Relaxed structures: Mo2Ga2C

In Mo2Ga2C, one Ga atom in 16 was replaced by Li, Ni or As. All runs used one cell of 40 atoms, in which the atoms and the lattice relaxed.

Mo2Ga2C (P63/mmc), relaxed in HSE12s:
{"group": "P6_3/mmc", "cell": {"a": 3.031, "c": 17.918}, "sites": [["C", "2a", 0, 0, 0], ["Ga", "4f", "1/3", "2/3", 0.181], ["Mo", "4f", "1/3", "2/3", 0.564]]}

Li substituting for Ga in Mo2Ga2C (P63/mmc), 1 in 16, relaxed in r2SCAN:
{"group": "P3m1", "cell": {"a": 6.08, "c": 18.1}, "sites": [["C", "1b", "1/3", "2/3", 0.0021], ["C", "1b", "1/3", "2/3", 0.4982], ["C", "3d", 0.3332, 0.1666, 0.0011], ["C", "3d", 0.3352, 0.1676, 0.4991], ["Ga", "1a", 0, 0, 0.8262], ["Ga", "1c", "2/3", "1/3", 0.182], ["Ga", "1c", "2/3", "1/3", 0.3172], ["Ga", "3d", 0.0061, 0.5031, 0.6799], ["Ga", "3d", 0.1661, 0.3323, 0.3178], ["Ga", "3d", 0.1671, 0.3341, 0.1821], ["Ga", "3d", 0.5025, 0.005, 0.8173], ["Li", "1a", 0, 0, 0.6856], ["Mo", "1a", 0, 0, 0.0667], ["Mo", "1a", 0, 0, 0.4342], ["Mo", "1c", "2/3", "1/3", 0.5652], ["Mo", "1c", "2/3", "1/3", 0.9349], ["Mo", "3d", 0.1677, 0.3354, 0.9369], ["Mo", "3d", 0.1684, 0.3367, 0.5619], ["Mo", "3d", 0.5003, 0.0006, 0.0664], ["Mo", "3d", 0.5005, 0.0009, 0.4334]]}

Li substituting for Ga in Mo2Ga2C (P63/mmc), 1 in 16, relaxed in PBEsol:
{"group": "P3m1", "cell": {"a": 6.025, "c": 18.103}, "sites": [["C", "1b", "1/3", "2/3", 0.002], ["C", "1b", "1/3", "2/3", 0.4983], ["C", "3d", 0.3335, 0.1668, 0.001], ["C", "3d", 0.3353, 0.1676, 0.4992], ["Ga", "1a", 0, 0, 0.8246], ["Ga", "1c", "2/3", "1/3", 0.1821], ["Ga", "1c", "2/3", "1/3", 0.3173], ["Ga", "3d", 0.0054, 0.5027, 0.6801], ["Ga", "3d", 0.1662, 0.3323, 0.3179], ["Ga", "3d", 0.1669, 0.3338, 0.1822], ["Ga", "3d", 0.5017, 0.0034, 0.8174], ["Li", "1a", 0, 0, 0.6853], ["Mo", "1a", 0, 0, 0.0664], ["Mo", "1a", 0, 0, 0.4344], ["Mo", "1c", "2/3", "1/3", 0.5651], ["Mo", "1c", "2/3", "1/3", 0.9349], ["Mo", "3d", 0.1676, 0.3352, 0.9368], ["Mo", "3d", 0.1683, 0.3365, 0.5621], ["Mo", "3d", 0.5003, 0.0005, 0.0664], ["Mo", "3d", 0.5004, 0.0009, 0.4335]]}

Li substituting for Ga in Mo2Ga2C (P63/mmc), 1 in 16, relaxed in HSE06:
{"group": "P3m1", "cell": {"a": 6.065, "c": 18.056}, "sites": [["C", "1b", "1/3", "2/3", 0.0019], ["C", "1b", "1/3", "2/3", 0.4983], ["C", "3d", 0.3326, 0.1663, 0.0012], ["C", "3d", 0.3348, 0.1674, 0.499], ["Ga", "1a", 0, 0, 0.8276], ["Ga", "1c", "2/3", "1/3", 0.1813], ["Ga", "1c", "2/3", "1/3", 0.3177], ["Ga", "3d", 0.0042, 0.5021, 0.6794], ["Ga", "3d", 0.1664, 0.3329, 0.3184], ["Ga", "3d", 0.1671, 0.3343, 0.1815], ["Ga", "3d", 0.5029, 0.0057, 0.8179], ["Li", "1a", 0, 0, 0.6845], ["Mo", "1a", 0, 0, 0.0656], ["Mo", "1a", 0, 0, 0.435], ["Mo", "1c", "2/3", "1/3", 0.564], ["Mo", "1c", "2/3", "1/3", 0.9364], ["Mo", "3d", 0.1675, 0.3351, 0.938], ["Mo", "3d", 0.1686, 0.3373, 0.5611], ["Mo", "3d", 0.5002, 0.0003, 0.065], ["Mo", "3d", 0.5002, 0.0004, 0.4344]]}

Li substituting for Ga in Mo2Ga2C (P63/mmc), 1 in 16, relaxed in HSE12s:
{"group": "P3m1", "cell": {"a": 6.052, "c": 18.044}, "sites": [["C", "1b", "1/3", "2/3", 0.0019], ["C", "1b", "1/3", "2/3", 0.4983], ["C", "3d", 0.3327, 0.1664, 0.0012], ["C", "3d", 0.3348, 0.1674, 0.499], ["Ga", "1a", 0, 0, 0.827], ["Ga", "1c", "2/3", "1/3", 0.1812], ["Ga", "1c", "2/3", "1/3", 0.3178], ["Ga", "3d", 0.0043, 0.5022, 0.6793], ["Ga", "3d", 0.1664, 0.3328, 0.3185], ["Ga", "3d", 0.1671, 0.3342, 0.1814], ["Ga", "3d", 0.5024, 0.0048, 0.8181], ["Li", "1a", 0, 0, 0.6843], ["Mo", "1a", 0, 0, 0.0655], ["Mo", "1a", 0, 0, 0.4352], ["Mo", "1c", "2/3", "1/3", 0.5638], ["Mo", "1c", "2/3", "1/3", 0.9365], ["Mo", "3d", 0.1675, 0.3349, 0.9383], ["Mo", "3d", 0.1686, 0.3372, 0.5609], ["Mo", "3d", 0.5002, 0.0003, 0.0649], ["Mo", "3d", 0.5003, 0.0005, 0.4346]]}

Ni substituting for Ga in Mo2Ga2C (P63/mmc), 1 in 16, relaxed in r2SCAN:
{"group": "P3m1", "cell": {"a": 6.075, "c": 17.969}, "sites": [["C", "1b", "1/3", "2/3", 0.5001], ["C", "1b", "1/3", "2/3", 0.9994], ["C", "3d", 0.3326, 0.1663, 0.9999], ["C", "3d", 0.3343, 0.1672, 0.5013], ["Ga", "1a", 0, 0, 0.8119], ["Ga", "1c", "2/3", "1/3", 0.1814], ["Ga", "1c", "2/3", "1/3", 0.3178], ["Ga", "3d", 0.1657, 0.3314, 0.3186], ["Ga", "3d", 0.1669, 0.3337, 0.1819], ["Ga", "3d", 0.501, 0.002, 0.8186], ["Ga", "3d", 0.5044, 0.0088, 0.6832], ["Mo", "1a", 0, 0, 0.0657], ["Mo", "1a", 0, 0, 0.4363], ["Mo", "1c", "2/3", "1/3", 0.5663], ["Mo", "1c", "2/3", "1/3", 0.9347], ["Mo", "3d", 0.0006, 0.5003, 0.0655], ["Mo", "3d", 0.001, 0.5005, 0.4353], ["Mo", "3d", 0.1666, 0.3332, 0.934], ["Mo", "3d", 0.1682, 0.3364, 0.5659], ["Ni", "1a", 0, 0, 0.6741]]}

Ni substituting for Ga in Mo2Ga2C (P63/mmc), 1 in 16, relaxed in PBEsol:
{"group": "P3m1", "cell": {"a": 6.02, "c": 17.977}, "sites": [["C", "1b", "1/3", "2/3", 0.5002], ["C", "1b", "1/3", "2/3", 0.9994], ["C", "3d", 0.3326, 0.1663, 0.9999], ["C", "3d", 0.3343, 0.1672, 0.5012], ["Ga", "1a", 0, 0, 0.8112], ["Ga", "1c", "2/3", "1/3", 0.1816], ["Ga", "1c", "2/3", "1/3", 0.3179], ["Ga", "3d", 0.1658, 0.3317, 0.3186], ["Ga", "3d", 0.1668, 0.3337, 0.182], ["Ga", "3d", 0.5008, 0.0015, 0.8185], ["Ga", "3d", 0.504, 0.0079, 0.6832], ["Mo", "1a", 0, 0, 0.0657], ["Mo", "1a", 0, 0, 0.4362], ["Mo", "1c", "2/3", "1/3", 0.5662], ["Mo", "1c", "2/3", "1/3", 0.9347], ["Mo", "3d", 0.0005, 0.5002, 0.0655], ["Mo", "3d", 0.0009, 0.5004, 0.4354], ["Mo", "3d", 0.1666, 0.3332, 0.9341], ["Mo", "3d", 0.1678, 0.3357, 0.5658], ["Ni", "1a", 0, 0, 0.6744]]}

Ni substituting for Ga in Mo2Ga2C (P63/mmc), 1 in 16, relaxed in HSE06:
{"group": "P3m1", "cell": {"a": 6.058, "c": 17.934}, "sites": [["C", "1b", "1/3", "2/3", 0.5], ["C", "1b", "1/3", "2/3", 0.9992], ["C", "3d", 0.3324, 0.1662, 0.9999], ["C", "3d", 0.3342, 0.1671, 0.5013], ["Ga", "1a", 0, 0, 0.8125], ["Ga", "1c", "2/3", "1/3", 0.1806], ["Ga", "1c", "2/3", "1/3", 0.3179], ["Ga", "3d", 0.1661, 0.3323, 0.319], ["Ga", "3d", 0.1668, 0.3337, 0.1812], ["Ga", "3d", 0.5014, 0.0028, 0.8193], ["Ga", "3d", 0.5038, 0.0075, 0.6829], ["Mo", "1a", 0, 0, 0.0644], ["Mo", "1a", 0, 0, 0.4371], ["Mo", "1c", "2/3", "1/3", 0.5656], ["Mo", "1c", "2/3", "1/3", 0.9361], ["Mo", "3d", 0.0008, 0.5004, 0.0642], ["Mo", "3d", 0.0009, 0.5004, 0.4361], ["Mo", "3d", 0.1665, 0.3331, 0.9353], ["Mo", "3d", 0.1687, 0.3374, 0.5646], ["Ni", "1a", 0, 0, 0.6751]]}

Ni substituting for Ga in Mo2Ga2C (P63/mmc), 1 in 16, relaxed in HSE12s:
{"group": "P3m1", "cell": {"a": 6.045, "c": 17.927}, "sites": [["C", "1b", "1/3", "2/3", 0.4999], ["C", "1b", "1/3", "2/3", 0.9993], ["C", "3d", 0.3325, 0.1663, 0.9999], ["C", "3d", 0.334, 0.167, 0.5011], ["Ga", "1a", 0, 0, 0.8131], ["Ga", "1c", "2/3", "1/3", 0.1806], ["Ga", "1c", "2/3", "1/3", 0.3181], ["Ga", "3d", 0.1662, 0.3325, 0.3191], ["Ga", "3d", 0.1668, 0.3335, 0.1812], ["Ga", "3d", 0.5015, 0.003, 0.8193], ["Ga", "3d", 0.5034, 0.0067, 0.6824], ["Mo", "1a", 0, 0, 0.0643], ["Mo", "1a", 0, 0, 0.437], ["Mo", "1c", "2/3", "1/3", 0.5652], ["Mo", "1c", "2/3", "1/3", 0.9363], ["Mo", "3d", 0.0003, 0.5002, 0.4361], ["Mo", "3d", 0.0008, 0.5004, 0.0641], ["Mo", "3d", 0.1665, 0.333, 0.9353], ["Mo", "3d", 0.1688, 0.3377, 0.5641], ["Ni", "1a", 0, 0, 0.6779]]}

As substituting for Ga in Mo2Ga2C (P63/mmc), 1 in 16, relaxed in r2SCAN:
{"group": "P3m1", "cell": {"a": 6.126, "c": 17.817}, "sites": [["As", "1a", 0, 0, 0.6765], ["C", "1b", "1/3", "2/3", 0.503], ["C", "1b", "1/3", "2/3", 0.9988], ["C", "3d", 0.3325, 0.1663, 0.9991], ["C", "3d", 0.3332, 0.1666, 0.5003], ["Ga", "1a", 0, 0, 0.8194], ["Ga", "1c", "2/3", "1/3", 0.181], ["Ga", "1c", "2/3", "1/3", 0.3188], ["Ga", "3d", 0.1665, 0.333, 0.3187], ["Ga", "3d", 0.1669, 0.3337, 0.1812], ["Ga", "3d", 0.5016, 0.0031, 0.8182], ["Ga", "3d", 0.5051, 0.0102, 0.6815], ["Mo", "1a", 0, 0, 0.0643], ["Mo", "1a", 0, 0, 0.4353], ["Mo", "1c", "2/3", "1/3", 0.5651], ["Mo", "1c", "2/3", "1/3", 0.9342], ["Mo", "3d", 0.0003, 0.5002, 0.0642], ["Mo", "3d", 0.0033, 0.5016, 0.4367], ["Mo", "3d", 0.1632, 0.3264, 0.5683], ["Mo", "3d", 0.1668, 0.3336, 0.933]]}

As substituting for Ga in Mo2Ga2C (P63/mmc), 1 in 16, relaxed in PBEsol:
{"group": "P3m1", "cell": {"a": 6.069, "c": 17.829}, "sites": [["As", "1a", 0, 0, 0.6765], ["C", "1b", "1/3", "2/3", 0.5029], ["C", "1b", "1/3", "2/3", 0.9989], ["C", "3d", 0.3325, 0.1662, 0.9992], ["C", "3d", 0.333, 0.1665, 0.5003], ["Ga", "1a", 0, 0, 0.8191], ["Ga", "1c", "2/3", "1/3", 0.1811], ["Ga", "1c", "2/3", "1/3", 0.3188], ["Ga", "3d", 0.1666, 0.3332, 0.3186], ["Ga", "3d", 0.1669, 0.3338, 0.1813], ["Ga", "3d", 0.5015, 0.003, 0.8182], ["Ga", "3d", 0.5046, 0.0093, 0.6816], ["Mo", "1a", 0, 0, 0.0643], ["Mo", "1a", 0, 0, 0.4353], ["Mo", "1c", "2/3", "1/3", 0.5652], ["Mo", "1c", "2/3", "1/3", 0.9343], ["Mo", "3d", 0.0004, 0.5002, 0.0641], ["Mo", "3d", 0.0028, 0.5014, 0.4367], ["Mo", "3d", 0.1633, 0.3266, 0.568], ["Mo", "3d", 0.1668, 0.3336, 0.9332]]}

As substituting for Ga in Mo2Ga2C (P63/mmc), 1 in 16, relaxed in HSE06:
{"group": "P3m1", "cell": {"a": 6.096, "c": 17.806}, "sites": [["As", "1a", 0, 0, 0.6758], ["C", "1b", "1/3", "2/3", 0.5031], ["C", "1b", "1/3", "2/3", 0.9988], ["C", "3d", 0.3325, 0.1663, 0.999], ["C", "3d", 0.3334, 0.1667, 0.5004], ["Ga", "1a", 0, 0, 0.8197], ["Ga", "1c", "2/3", "1/3", 0.1805], ["Ga", "1c", "2/3", "1/3", 0.3193], ["Ga", "3d", 0.1663, 0.3327, 0.3192], ["Ga", "3d", 0.1668, 0.3336, 0.1806], ["Ga", "3d", 0.5016, 0.0031, 0.8187], ["Ga", "3d", 0.5048, 0.0095, 0.6811], ["Mo", "1a", 0, 0, 0.0633], ["Mo", "1a", 0, 0, 0.4362], ["Mo", "1c", "2/3", "1/3", 0.5647], ["Mo", "1c", "2/3", "1/3", 0.9349], ["Mo", "3d", 0.0002, 0.5001, 0.0632], ["Mo", "3d", 0.0033, 0.5016, 0.4375], ["Mo", "3d", 0.1631, 0.3262, 0.5678], ["Mo", "3d", 0.1668, 0.3337, 0.9338]]}

As substituting for Ga in Mo2Ga2C (P63/mmc), 1 in 16, relaxed in HSE12s:
{"group": "P3m1", "cell": {"a": 6.085, "c": 17.785}, "sites": [["As", "1a", 0, 0, 0.6755], ["C", "1b", "1/3", "2/3", 0.5031], ["C", "1b", "1/3", "2/3", 0.9985], ["C", "3d", 0.3326, 0.1663, 0.999], ["C", "3d", 0.3336, 0.1668, 0.5005], ["Ga", "1a", 0, 0, 0.8195], ["Ga", "1c", "2/3", "1/3", 0.1803], ["Ga", "1c", "2/3", "1/3", 0.3194], ["Ga", "3d", 0.1663, 0.3327, 0.3193], ["Ga", "3d", 0.1668, 0.3336, 0.1805], ["Ga", "3d", 0.5016, 0.0032, 0.8188], ["Ga", "3d", 0.5047, 0.0094, 0.681], ["Mo", "1a", 0, 0, 0.0632], ["Mo", "1a", 0, 0, 0.4365], ["Mo", "1c", "2/3", "1/3", 0.5644], ["Mo", "1c", "2/3", "1/3", 0.9351], ["Mo", "3d", 0.0006, 0.5003, 0.063], ["Mo", "3d", 0.003, 0.5015, 0.4378], ["Mo", "3d", 0.163, 0.3261, 0.5675], ["Mo", "3d", 0.1666, 0.3332, 0.934]]}
